Relaxed structures from a DFT study of IrCp adsorbed on Al/Ir-terminated IrAl(110)

They can include metastable forms and reference structures, such as a clean host or a free molecule. Learned potentials proposed many of the starting structures, and made any amorphous part.

A slab (Al32C5H5Ir33), relaxed in rev-vdW-DF2 with the first 32 atoms held:
75
Lattice="10.4141 0 0 -3.4714 9.8185 0 0 0 25" pbc="T T F"
Ir 0.868 1.227 6
Al 3.471 1.227 6
Ir 6.075 1.227 6
Al 8.678 1.227 6
Al 0 3.682 6
Ir 2.603 3.682 6
Al 5.207 3.682 6
Ir 7.81 3.682 6
Ir -0.868 6.136 6
Al 1.736 6.136 6
Ir 4.339 6.136 6
Al 6.943 6.136 6
Al -1.736 8.591 6
Ir 0.868 8.591 6
Al 3.471 8.591 6
Ir 6.075 8.591 6
Al 0 0 8.126
Ir 2.603 0 8.126
Al 5.207 0 8.126
Ir 7.81 0 8.126
Ir -0.868 2.455 8.126
Al 1.736 2.455 8.126
Ir 4.339 2.455 8.126
Al 6.943 2.455 8.126
Al -1.736 4.909 8.126
Ir 0.868 4.909 8.126
Al 3.471 4.909 8.126
Ir 6.075 4.909 8.126
Ir -2.603 7.364 8.126
Al 0 7.364 8.126
Ir 2.603 7.364 8.126
Al 5.207 7.364 8.126
Ir 0.891 1.217 10.215
Al 3.486 1.248 10.237
Ir 6.081 1.231 10.199
Ir 2.605 3.688 10.199
Ir 7.809 3.675 10.2
Ir -0.892 6.147 10.215
Ir 4.334 6.133 10.2
Al 6.928 6.116 10.238
Ir 0.85 8.61 10.215
Ir 6.093 8.572 10.215
Al 8.689 1.22 10.283
Al 0 3.682 10.273
Al 5.207 3.682 10.274
Al 1.725 6.144 10.283
Al -1.736 8.591 10.282
Al 3.471 8.591 10.273
Ir 4.322 2.431 12.266
Ir -0.859 2.458 12.284
Ir 0.859 4.905 12.284
Ir 6.091 4.933 12.267
Ir -2.599 7.37 12.332
Ir 2.605 7.373 12.284
Ir -0.871 9.813 12.331
Ir 4.339 9.809 12.284
Al 1.725 2.464 12.516
Al 6.944 2.454 12.493
Al -1.726 4.899 12.516
Al 3.47 4.91 12.493
Al 5.195 7.371 12.516
Al 1.749 9.812 12.516
Al 10.362 0.037 12.602
Al 0.054 7.326 12.598
Ir -1.732 8.591 14.392
H 10.273 0.083 16.192
H 2.418 0.991 16.23
H -0.965 6.411 16.182
H 6.847 7.187 16.244
C -1.33 7.436 16.212
C -2.699 7.842 16.25
C -0.503 8.627 16.209
H 0.584 8.644 16.175
C -2.719 9.281 16.222
C -1.363 9.768 16.243

A slab (Al32C5H5Ir33), relaxed in rev-vdW-DF2 with the first 32 atoms held:
75
Lattice="10.4141 0 0 -3.4714 9.8185 0 0 0 25" pbc="T T F"
Ir 0.868 1.227 6
Al 3.471 1.227 6
Ir 6.075 1.227 6
Al 8.678 1.227 6
Al 0 3.682 6
Ir 2.603 3.682 6
Al 5.207 3.682 6
Ir 7.81 3.682 6
Ir -0.868 6.136 6
Al 1.736 6.136 6
Ir 4.339 6.136 6
Al 6.943 6.136 6
Al -1.736 8.591 6
Ir 0.868 8.591 6
Al 3.471 8.591 6
Ir 6.075 8.591 6
Al 0 0 8.126
Ir 2.603 0 8.126
Al 5.207 0 8.126
Ir 7.81 0 8.126
Ir -0.868 2.455 8.126
Al 1.736 2.455 8.126
Ir 4.339 2.455 8.126
Al 6.943 2.455 8.126
Al -1.736 4.909 8.126
Ir 0.868 4.909 8.126
Al 3.471 4.909 8.126
Ir 6.075 4.909 8.126
Ir -2.603 7.364 8.126
Al 0 7.364 8.126
Ir 2.603 7.364 8.126
Al 5.207 7.364 8.126
Ir 0.873 1.23 10.199
Ir 6.098 1.219 10.213
Al 8.692 1.246 10.239
Ir 2.603 3.675 10.2
Ir 7.813 3.688 10.199
Ir -0.872 6.132 10.199
Al 1.721 6.116 10.239
Ir 4.315 6.149 10.217
Ir 0.884 8.571 10.213
Ir 6.056 8.609 10.217
Al 3.482 1.22 10.282
Al 0 3.681 10.274
Al 5.207 3.682 10.272
Al 6.934 6.143 10.284
Al -1.735 8.591 10.272
Al 3.47 8.594 10.283
Ir 9.531 2.43 12.267
Ir 4.349 2.457 12.284
Ir 0.884 4.931 12.267
Ir 6.067 4.9 12.283
Ir -2.596 7.374 12.284
Ir 2.603 7.375 12.333
Ir -0.865 9.808 12.284
Ir 4.328 9.816 12.333
Al 1.738 2.452 12.493
Al 6.934 2.461 12.52
Al -1.737 4.909 12.493
Al 3.482 4.899 12.513
Al -0.008 7.371 12.518
Al -3.457 9.813 12.514
Al 5.161 0.034 12.595
Al 5.272 7.32 12.595
Ir 3.565 8.51 14.393
H 5.65 7.277 16.006
C 4.721 7.832 16.12
H 8.895 0.159 16.175
H 3.166 6.19 16.176
C 3.403 7.25 16.209
C 4.606 9.263 16.214
H 6.251 0.75 16.318
H 1.386 8.235 16.33
C 2.468 8.327 16.288
C 3.213 9.571 16.283

A slab (Al32C5H5Ir33), relaxed in rev-vdW-DF2 with the first 32 atoms held:
75
Lattice="10.4141 0 0 -3.4714 9.8185 0 0 0 25" pbc="T T F"
Ir 0.868 1.227 6
Al 3.471 1.227 6
Ir 6.075 1.227 6
Al 8.678 1.227 6
Al 0 3.682 6
Ir 2.603 3.682 6
Al 5.207 3.682 6
Ir 7.81 3.682 6
Ir -0.868 6.136 6
Al 1.736 6.136 6
Ir 4.339 6.136 6
Al 6.943 6.136 6
Al -1.736 8.591 6
Ir 0.868 8.591 6
Al 3.471 8.591 6
Ir 6.075 8.591 6
Al 0 0 8.126
Ir 2.603 0 8.126
Al 5.207 0 8.126
Ir 7.81 0 8.126
Ir -0.868 2.455 8.126
Al 1.736 2.455 8.126
Ir 4.339 2.455 8.126
Al 6.943 2.455 8.126
Al -1.736 4.909 8.126
Ir 0.868 4.909 8.126
Al 3.471 4.909 8.126
Ir 6.075 4.909 8.126
Ir -2.603 7.364 8.126
Al 0 7.364 8.126
Ir 2.603 7.364 8.126
Al 5.207 7.364 8.126
Ir 0.873 1.231 10.199
Ir 6.098 1.217 10.216
Al 8.692 1.247 10.238
Ir 2.602 3.675 10.199
Ir 7.812 3.688 10.199
Ir -0.874 6.133 10.2
Al 1.721 6.116 10.237
Ir 4.315 6.147 10.214
Ir 0.886 8.572 10.216
Ir 6.058 8.61 10.214
Al 3.481 1.22 10.283
Al 0 3.682 10.274
Al 5.207 3.682 10.273
Al 6.932 6.144 10.283
Al -1.736 8.591 10.273
Al 3.472 8.591 10.282
Ir 9.529 2.431 12.267
Ir 4.348 2.46 12.284
Ir 0.884 4.932 12.266
Ir 6.066 4.907 12.284
Ir -2.603 7.374 12.284
Ir 2.61 7.368 12.331
Ir -0.869 9.809 12.284
Ir 4.337 9.811 12.331
Al 1.736 2.453 12.493
Al 6.933 2.465 12.515
Al 3.481 4.9 12.516
Al 8.677 4.91 12.493
Al -0.013 7.37 12.515
Al -3.459 9.812 12.517
Al 5.152 0.04 12.601
Al 5.259 7.328 12.598
Ir 3.439 8.604 14.392
H 5.073 0.222 16.138
H 7.675 0.997 16.208
H 4.066 6.418 16.233
H 1.507 7.328 16.23
C 3.753 7.46 16.238
C 2.407 7.937 16.241
C 4.639 8.608 16.229
H 5.726 8.57 16.212
C 2.462 9.377 16.193
C 3.839 9.792 16.232

A slab (Al32C5H5Ir33), relaxed in rev-vdW-DF2 with the first 32 atoms held:
75
Lattice="10.4141 0 0 -3.4714 9.8185 0 0 0 25" pbc="T T F"
Ir 0.868 1.227 6
Al 3.471 1.227 6
Ir 6.075 1.227 6
Al 8.678 1.227 6
Al 0 3.682 6
Ir 2.603 3.682 6
Al 5.207 3.682 6
Ir 7.81 3.682 6
Ir -0.868 6.136 6
Al 1.736 6.136 6
Ir 4.339 6.136 6
Al 6.943 6.136 6
Al -1.736 8.591 6
Ir 0.868 8.591 6
Al 3.471 8.591 6
Ir 6.075 8.591 6
Al 0 0 8.126
Ir 2.603 0 8.126
Al 5.207 0 8.126
Ir 7.81 0 8.126
Ir -0.868 2.455 8.126
Al 1.736 2.455 8.126
Ir 4.339 2.455 8.126
Al 6.943 2.455 8.126
Al -1.736 4.909 8.126
Ir 0.868 4.909 8.126
Al 3.471 4.909 8.126
Ir 6.075 4.909 8.126
Ir -2.603 7.364 8.126
Al 0 7.364 8.126
Ir 2.603 7.364 8.126
Al 5.207 7.364 8.126
Ir 0.868 1.227 10.2
Ir 6.074 1.228 10.197
Ir 2.599 3.676 10.197
Ir 7.784 3.701 10.207
Ir -0.869 6.137 10.197
Ir 4.34 6.136 10.204
Ir 0.893 8.573 10.208
Ir 6.078 8.596 10.198
Al 3.469 1.209 10.254
Al 8.68 1.245 10.253
Al -0.017 3.674 10.253
Al 5.205 3.688 10.31
Al 1.741 6.137 10.309
Al 6.937 6.136 10.311
Al -1.72 8.598 10.254
Al 3.473 8.586 10.31
Ir 7.83 0.091 12.27
Ir 4.319 2.365 12.269
Ir 9.524 2.468 12.277
Ir 0.786 4.861 12.268
Ir 6.028 4.941 12.349
Ir 2.648 7.332 12.344
Ir -2.527 7.413 12.27
Ir -0.85 9.804 12.278
Al 0.038 0.056 12.536
Al 1.694 2.398 12.533
Al 6.92 2.508 12.494
Al 3.317 4.7 12.481
Al 8.619 4.913 12.494
Al 0.056 7.36 12.495
Al 5.352 7.578 12.49
Al 1.758 9.766 12.495
Ir 4.34 6.117 14.141
H 4.474 3.846 16.02
C 4.413 4.931 16.016
H 2.186 5.321 16.001
H 6.574 5.569 16.033
C 3.199 5.714 16.008
C 5.523 5.841 16.028
C 3.569 7.099 16.017
C 4.999 7.177 16.039
H 2.884 7.942 16.003
H 5.587 8.092 16.036

A slab (Al32C5H5Ir33), relaxed in rev-vdW-DF2 with the first 32 atoms held:
75
Lattice="10.4141 0 0 -3.4714 9.8185 0 0 0 25" pbc="T T F"
Ir 0.868 1.227 6
Al 3.471 1.227 6
Ir 6.075 1.227 6
Al 8.678 1.227 6
Al 0 3.682 6
Ir 2.603 3.682 6
Al 5.207 3.682 6
Ir 7.81 3.682 6
Ir -0.868 6.136 6
Al 1.736 6.136 6
Ir 4.339 6.136 6
Al 6.943 6.136 6
Al -1.736 8.591 6
Ir 0.868 8.591 6
Al 3.471 8.591 6
Ir 6.075 8.591 6
Al 0 0 8.126
Ir 2.603 0 8.126
Al 5.207 0 8.126
Ir 7.81 0 8.126
Ir -0.868 2.455 8.126
Al 1.736 2.455 8.126
Ir 4.339 2.455 8.126
Al 6.943 2.455 8.126
Al -1.736 4.909 8.126
Ir 0.868 4.909 8.126
Al 3.471 4.909 8.126
Ir 6.075 4.909 8.126
Ir -2.603 7.364 8.126
Al 0 7.364 8.126
Ir 2.603 7.364 8.126
Al 5.207 7.364 8.126
Ir 0.866 1.234 10.194
Al 3.469 1.249 10.243
Ir 6.064 1.236 10.197
Al 8.675 1.221 10.241
Ir 2.585 3.702 10.208
Ir 7.771 3.678 10.19
Ir 4.353 6.115 10.207
Ir -0.902 6.161 10.218
Ir 0.862 8.601 10.203
Ir 6.109 8.573 10.224
Al 0.006 3.696 10.317
Al 5.186 3.681 10.3
Al 1.724 6.145 10.275
Al 6.934 6.13 10.309
Al -1.722 8.612 10.314
Al 3.47 8.601 10.272
Ir 7.828 0.043 12.268
Ir 2.626 0.112 12.28
Ir 4.302 2.448 12.284
Ir 9.502 2.376 12.267
Al 8.583 4.727 12.332
Ir 2.599 7.384 12.27
Ir 0.881 4.979 12.36
Ir 6.055 5.009 12.433
Ir 7.778 7.325 12.411
Al 5.14 7.433 12.405
Al 5.244 0.025 12.536
Al 1.685 2.524 12.521
Al 6.872 2.462 12.526
Al 3.45 4.904 12.515
Al 0.033 7.55 12.521
Al -3.436 9.811 12.494
Ir -0.788 5.822 14.128
C 6.634 5.604 14.485
C 7.033 7.078 14.46
H 6.232 7.782 14.747
H 5.709 5.399 15.051
C 7.818 4.974 15.157
C -2.142 7.192 15.289
H 7.864 3.9 15.355
H -1.746 8.158 15.605
C -1.877 5.943 15.941
H -1.277 5.765 16.834
